Relaxed crystal structures

K2Rh4P3 (I4/mmm), relaxed in r2SCAN:
{"group": "I4/mmm", "cell": {"a": 3.903, "c": 26.497}, "sites": [["K", "4e", 0, 0, 0.1663], ["Rh", "8g", 0, 0.5, 0.0536], ["P", "2a", 0, 0, 0], ["P", "4e", 0, 0, 0.399]]}

KPd3P4 (P6/mmm), relaxed in r2SCAN:
{"group": "P6/mmm", "cell": {"a": 6.388, "c": 5.002}, "sites": [["K", "1a", 0, 0, 0], ["Pd", "3g", 0.5, 0, 0.5], ["P", "4h", "1/3", "2/3", 0.21]]}

KPt3P4 (P6/mmm), relaxed in r2SCAN:
{"group": "P6/mmm", "cell": {"a": 6.64, "c": 4.829}, "sites": [["K", "1a", 0, 0, 0], ["Pt", "3g", 0.5, 0, 0.5], ["P", "4h", "1/3", "2/3", 0.2209]]}

BaPt3P4 (P6/mmm), relaxed in r2SCAN:
{"group": "P6/mmm", "cell": {"a": 6.564, "c": 4.879}, "sites": [["Ba", "1a", 0, 0, 0], ["Pt", "3g", 0.5, 0, 0.5], ["P", "4h", "1/3", "2/3", 0.2172]]}

KAg2P4 (I4/mmm), relaxed in r2SCAN:
{"group": "I4/mmm", "cell": {"a": 6.997, "c": 6.367}, "sites": [["K", "2a", 0, 0, 0], ["Ag", "4d", 0, 0.5, 0.25], ["P", "8j", 0.2791, 0.5, 0]]}

KAu5P2 (R3m), relaxed in r2SCAN:
{"group": "R3m", "cell": {"a": 5.805, "c": 23.7}, "sites": [["K", "3a", 0, 0, 0.343], ["Au", "3a", 0, 0, -0.0231], ["Au", "3a", 0, 0, 0.4835], ["Au", "9b", 0.5001, 0.4999, 0.4778], ["P", "3a", 0, 0, 0.0733], ["P", "3a", 0, 0, 0.881]]}

K2Au5P2 (R-3m), relaxed in r2SCAN:
{"group": "R-3m", "cell": {"a": 5.856, "c": 23.991}, "sites": [["K", "6c", 0, 0, 0.3757], ["Au", "3a", 0, 0, 0], ["Au", "3b", 0, 0, 0.5], ["Au", "9d", 0.5, 0, 0.5], ["P", "6c", 0, 0, 0.0957]]}

KLi3P (P-3m1), relaxed in r2SCAN:
{"group": "P-3m1", "cell": {"a": 4.251, "c": 15.883}, "sites": [["K", "2d", "1/3", "2/3", 0.3743], ["P", "2d", "1/3", "2/3", 0.1223], ["Li", "2c", 0, 0, 0.1195], ["Li", "2d", "1/3", "2/3", 0.962], ["Li", "2d", "1/3", "2/3", 0.8083]]}
